Relaxed surfaces of Hf2C2ZrN (P4/nmm)

Miller indices refer to the conventional cell with roughly a = 3.3 Å, c = 13.9 Å. A slab's termination, or an adsorbate's site, needn't be the most stable one. Unless it was free, the lattice is the bulk crystal's, which may come from another functional.

A (001) slab (4 C, 4 Hf, 2 N and 2 Zr atoms), relaxed in RPBE:
12
Lattice="3.2932 0 0 0 3.2932 0 0 0 26.6926" pbc="T T F"
N 2.47 2.47 7.521
Zr 0.823 0.823 7.633
C 0.823 0.823 9.785
Hf 2.47 2.47 9.906
Hf 0.823 0.823 12.202
C 2.47 2.47 12.168
C 0.823 0.823 14.524
Hf 2.47 2.47 14.49
Hf 0.823 0.823 16.786
C 2.47 2.47 16.908
Zr 2.47 2.47 19.059
N 0.823 0.823 19.171

A (001) slab with H added as an adsorbate (16 C, 1 H, 16 Hf, 8 N and 8 Zr atoms), relaxed in RPBE with the first 24 atoms held:
49
Lattice="6.5864 0 0 0 6.5864 0 0 0 26.6926" pbc="T T F"
N 2.47 2.47 6.271
N 5.763 2.47 6.271
N 2.47 5.763 6.271
N 5.763 5.763 6.271
Zr 0.823 0.823 6.383
Zr 4.117 0.823 6.383
Zr 0.823 4.117 6.383
Zr 4.117 4.117 6.383
C 0.823 0.823 8.535
C 4.117 0.823 8.535
C 0.823 4.117 8.535
C 4.117 4.117 8.535
Hf 2.47 2.47 8.656
Hf 5.763 2.47 8.656
Hf 2.47 5.763 8.656
Hf 5.763 5.763 8.656
C 2.47 2.47 10.918
C 5.763 2.47 10.918
C 2.47 5.763 10.918
C 5.763 5.763 10.918
Hf 0.823 0.823 10.952
Hf 4.117 0.823 10.952
Hf 0.823 4.117 10.952
Hf 4.117 4.117 10.952
Hf 2.47 2.47 13.24
Hf 5.763 2.47 13.242
Hf 2.47 5.763 13.242
C 0.822 0.822 13.275
C 4.118 0.822 13.275
C 0.822 4.118 13.275
C 4.118 4.118 13.275
Hf 5.763 5.763 13.253
Hf 0.838 0.838 15.558
Hf 4.102 0.838 15.558
C 2.47 2.47 15.641
Hf 0.838 4.102 15.558
Hf 4.102 4.102 15.558
C 5.763 5.763 15.648
C 5.763 2.47 15.671
C 2.47 5.763 15.671
Zr 5.763 2.47 17.835
Zr 2.47 5.763 17.835
Zr 5.763 5.763 17.793
N 0.808 0.808 17.895
N 4.132 0.808 17.895
N 0.808 4.132 17.895
N 4.132 4.132 17.895
Zr 2.47 2.47 17.994
H 2.47 2.47 19.96

A (001) slab with H added as an adsorbate (16 C, 1 H, 16 Hf, 8 N and 8 Zr atoms), relaxed in RPBE with the first 24 atoms held:
49
Lattice="6.5864 0 0 0 6.5864 0 0 0 26.6926" pbc="T T F"
N 2.47 2.47 6.271
N 5.763 2.47 6.271
N 2.47 5.763 6.271
N 5.763 5.763 6.271
Zr 0.823 0.823 6.383
Zr 4.117 0.823 6.383
Zr 0.823 4.117 6.383
Zr 4.117 4.117 6.383
C 0.823 0.823 8.535
C 4.117 0.823 8.535
C 0.823 4.117 8.535
C 4.117 4.117 8.535
Hf 2.47 2.47 8.656
Hf 5.763 2.47 8.656
Hf 2.47 5.763 8.656
Hf 5.763 5.763 8.656
C 2.47 2.47 10.918
C 5.763 2.47 10.918
C 2.47 5.763 10.918
C 5.763 5.763 10.918
Hf 0.823 0.823 10.952
Hf 4.117 0.823 10.952
Hf 0.823 4.117 10.952
Hf 4.117 4.117 10.952
Hf 2.47 2.466 13.239
Hf 5.763 2.469 13.246
Hf 2.47 5.767 13.239
Hf 5.763 5.764 13.246
C 0.823 0.823 13.27
C 4.117 0.823 13.27
C 0.826 4.117 13.284
C 4.113 4.117 13.284
Hf 0.836 0.823 15.562
Hf 4.104 0.823 15.562
C 5.763 2.482 15.639
Hf 0.842 4.117 15.555
Hf 4.098 4.117 15.555
C 5.763 5.751 15.639
C 2.47 2.469 15.696
C 2.47 5.764 15.696
N 0.712 0.823 17.798
N 4.228 0.823 17.798
Zr 5.763 2.455 17.787
Zr 5.763 5.778 17.787
Zr 2.47 2.42 17.934
Zr 2.47 5.813 17.934
N 0.838 4.117 17.95
N 4.102 4.117 17.95
H 2.47 0.823 19.46
